Relaxed structures: Fm-3m Rb2Te(111) on Pmc21 AlInN2(100) [wurtzite (11-20)]

2 cells of Rb2Te(111) on 2 of AlInN2(100), with [10-1] along [010]; the film is strained by +3.3% and −4.0% in the plane and +0.4% along its normal. The learned potential PET-MAD placed the film on the substrate, for up to three pairs of terminations. DFT then relaxed up to 6 Å on each side of the interface, with the rest of the substrate held and the rest of the film rigid, and the same atoms of each slab alone.

The interface (24 Al, 24 In, 48 N, 16 Rb and 8 Te atoms), relaxed in r2SCAN+rVV10:
120
Lattice="0 5.7621 0 -10.7364 0 0 0 0 50.4" pbc="T T F"
N -8.913 2.096 6.64
N -3.545 2.096 6.64
N -6.229 3.668 6.639
N -0.86 3.668 6.639
Al -10.662 2.176 6.954
Al -5.294 2.176 6.954
Al -7.977 3.588 6.954
Al -2.609 3.588 6.954
In -8.078 0.976 8.224
In -2.71 0.976 8.224
In -5.394 4.79 8.225
In -0.026 4.79 8.225
N -5.904 1.093 8.347
N -0.536 1.093 8.347
N -8.587 4.671 8.347
N -3.219 4.671 8.347
N -8.835 2.084 9.935
N -3.467 2.084 9.935
N -6.149 3.679 9.934
N -0.781 3.679 9.934
Al -10.721 1.969 9.983
Al -5.353 1.969 9.983
Al -8.036 3.794 9.983
Al -2.668 3.794 9.983
In -8.048 1.014 11.596
In -2.68 1.014 11.596
N -5.867 1.093 11.596
N -0.499 1.093 11.596
In -10.732 4.748 11.596
N -8.551 4.669 11.596
In -5.364 4.748 11.596
N -3.183 4.669 11.596
Al -10.725 1.957 13.24
Al -5.357 1.957 13.24
N -8.849 2.109 13.24
N -3.481 2.109 13.24
N -6.165 3.653 13.24
N -0.796 3.653 13.24
Al -8.041 3.805 13.24
Al -2.673 3.805 13.24
In -8.048 1.014 14.884
In -2.68 1.014 14.884
N -5.867 1.093 14.884
N -0.499 1.093 14.884
In -10.732 4.748 14.884
N -8.551 4.669 14.884
In -5.364 4.748 14.884
N -3.183 4.669 14.884
Al -10.725 1.957 16.528
Al -5.357 1.957 16.528
N -8.849 2.109 16.528
N -3.481 2.109 16.528
N -6.165 3.653 16.528
N -0.796 3.653 16.528
Al -8.041 3.805 16.528
Al -2.673 3.805 16.528
In -8.048 1.014 18.172
In -2.68 1.014 18.172
N -5.867 1.093 18.172
N -0.499 1.093 18.172
In -10.732 4.748 18.172
N -8.551 4.669 18.172
In -5.364 4.748 18.172
N -3.183 4.669 18.172
Al -10.725 1.957 19.816
Al -5.357 1.957 19.816
N -8.849 2.109 19.816
N -3.481 2.109 19.816
N -6.165 3.653 19.816
N -0.796 3.653 19.816
Al -8.041 3.805 19.816
Al -2.673 3.805 19.816
N -8.564 4.726 21.411
N -3.193 4.663 21.427
In -5.361 4.796 21.402
In -0.007 4.765 21.416
In -2.698 1.018 21.506
In -8.073 1.078 21.54
N -5.878 1.137 21.467
N -0.505 1.106 21.456
Al -5.37 2.035 23.119
Al -0.017 1.972 23.126
N -6.178 3.727 23.08
N -0.856 3.652 23.096
Al -2.744 3.798 23.113
Al -8.042 3.939 23.09
N -3.477 2.064 23.218
N -8.882 2.251 23.178
In -10.568 4.86 24.434
In -5.404 5.09 24.481
N -3.372 4.687 24.604
N -8.518 4.955 24.605
N -0.507 1.06 24.704
N -5.967 1.28 24.724
In -2.586 0.849 24.837
In -8.068 1.276 24.918
Rb -4.817 2.911 26.767
Rb -10.295 5.738 27.45
Te -8.332 2.669 27.735
Te -3.03 0.256 27.99
Rb -6.477 5.628 28.946
Rb -1.232 3.027 29.04
Rb -8.436 2.852 31.481
Rb -3.067 5.733 31.481
Te -1.236 2.855 32.723
Te -6.604 5.736 32.723
Rb -4.768 2.853 33.965
Rb -10.136 5.734 33.965
Rb -1.278 2.852 36.402
Rb -6.646 5.733 36.402
Te -4.815 2.855 37.644
Te -10.183 5.736 37.644
Rb -8.347 2.853 38.886
Rb -2.978 5.734 38.886
Rb -4.878 2.859 41.306
Rb -10.246 5.74 41.306
Te -8.409 2.858 42.588
Te -3.041 5.739 42.588
Rb -1.214 2.858 43.788
Rb -6.583 5.739 43.788

The strained slab of Fm-3m Rb2Te(111) alone (16 Rb and 8 Te atoms), relaxed in r2SCAN+rVV10:
24
Lattice="0 5.7621 0 -10.7364 0 0 0 0 30.24" pbc="T T F"
Rb -10.177 0.013 6.517
Rb -4.81 2.892 6.514
Te -2.994 0.006 7.724
Te -8.357 2.886 7.729
Rb -6.529 0 9.012
Rb -1.161 2.883 9.006
Rb -8.455 2.862 11.418
Rb -3.086 5.743 11.418
Te -1.255 2.865 12.661
Te -6.623 5.746 12.661
Rb -4.787 2.863 13.903
Rb -10.155 5.744 13.903
Rb -1.297 2.862 16.339
Rb -6.665 5.743 16.339
Te -4.834 2.865 17.581
Te -10.202 5.746 17.581
Rb -8.366 2.863 18.823
Rb -2.997 5.744 18.823
Rb -4.897 2.869 21.244
Rb -10.265 5.75 21.244
Te -8.428 2.868 22.526
Te -3.059 5.749 22.526
Rb -1.234 2.868 23.726
Rb -6.602 5.748 23.726

The interface (24 Al, 24 In, 48 N, 16 Rb and 8 Te atoms), relaxed in r2SCAN+rVV10:
120
Lattice="0 5.7621 0 -10.7364 0 0 0 0 51.2" pbc="T T F"
In -7.981 0.914 6.812
In -2.613 0.914 6.812
N -5.925 1.071 6.77
N -0.557 1.071 6.77
N -8.611 4.695 6.773
N -3.243 4.695 6.773
In -10.666 4.851 6.81
In -5.298 4.851 6.81
Al -5.379 1.951 8.332
Al -0.011 1.951 8.332
N -8.867 2.113 8.316
N -3.499 2.113 8.316
N -6.182 3.653 8.315
N -0.814 3.653 8.315
Al -8.063 3.813 8.332
Al -2.695 3.813 8.332
In -8.062 1.01 9.995
In -2.693 1.01 9.995
N -5.878 1.095 9.998
N -0.51 1.095 9.998
N -8.561 4.669 10
N -3.193 4.669 10
In -5.377 4.753 9.996
In -0.009 4.753 9.996
Al -10.725 1.957 11.631
Al -5.357 1.957 11.631
N -8.849 2.109 11.631
N -3.481 2.109 11.631
N -6.165 3.653 11.631
N -0.796 3.653 11.631
Al -8.041 3.805 11.631
Al -2.673 3.805 11.631
In -8.048 1.014 13.275
In -2.68 1.014 13.275
N -5.867 1.093 13.275
N -0.499 1.093 13.275
In -10.732 4.748 13.275
N -8.551 4.669 13.275
In -5.364 4.748 13.275
N -3.183 4.669 13.275
Al -10.725 1.957 14.919
Al -5.357 1.957 14.919
N -8.849 2.109 14.919
N -3.481 2.109 14.919
N -6.165 3.653 14.919
N -0.796 3.653 14.919
Al -8.041 3.805 14.919
Al -2.673 3.805 14.919
In -8.048 1.014 16.563
In -2.68 1.014 16.563
N -5.867 1.093 16.563
N -0.499 1.093 16.563
In -10.732 4.748 16.563
N -8.551 4.669 16.563
In -5.364 4.748 16.563
N -3.183 4.669 16.563
Al -10.725 1.957 18.207
Al -5.357 1.957 18.207
N -8.849 2.109 18.207
N -3.481 2.109 18.207
N -6.165 3.653 18.207
N -0.796 3.653 18.207
Al -8.041 3.805 18.207
Al -2.673 3.805 18.207
In -8.048 1.014 19.851
In -2.68 1.014 19.851
N -5.867 1.093 19.851
N -0.499 1.093 19.851
In -10.732 4.748 19.851
N -8.551 4.669 19.851
In -5.364 4.748 19.851
N -3.183 4.669 19.851
Al -5.348 1.981 21.441
Al -10.718 1.964 21.45
N -8.833 2.095 21.51
N -3.465 2.082 21.528
N -6.142 3.69 21.529
N -0.783 3.665 21.514
Al -8.034 3.8 21.46
Al -2.668 3.79 21.53
N -5.914 1.113 23.059
N -0.52 1.062 23.07
N -8.595 4.679 23.082
In -8.075 0.973 23.208
In -2.692 0.979 23.247
N -3.161 4.625 23.236
In -0.055 4.748 23.234
In -5.326 4.831 23.211
Al -10.634 2.141 24.429
Al -5.268 2.237 24.379
Al -7.932 3.611 24.446
N -3.564 2.033 24.844
N -8.889 2.136 24.792
N -6.19 3.713 24.816
Al -2.624 3.605 24.875
N -0.808 3.611 24.861
Rb -4.803 0.831 27.287
Rb -9.992 3.684 27.381
Te -2.844 3.85 27.932
Te -8.248 0.756 28.539
Rb -1.029 0.892 29.47
Rb -6.372 3.667 29.506
Rb -8.291 0.843 31.986
Rb -2.923 3.724 31.986
Te -1.091 0.846 33.228
Te -6.46 3.727 33.228
Rb -4.623 0.844 34.47
Rb -9.991 3.725 34.47
Rb -1.133 0.843 36.907
Rb -6.502 3.724 36.907
Te -4.67 0.846 38.149
Te -10.038 3.727 38.149
Rb -8.202 0.844 39.391
Rb -2.833 3.725 39.391
Rb -4.734 0.85 41.811
Rb -10.102 3.731 41.811
Te -8.264 0.849 43.093
Te -2.896 3.73 43.093
Rb -1.07 0.849 44.293
Rb -6.438 3.73 44.293
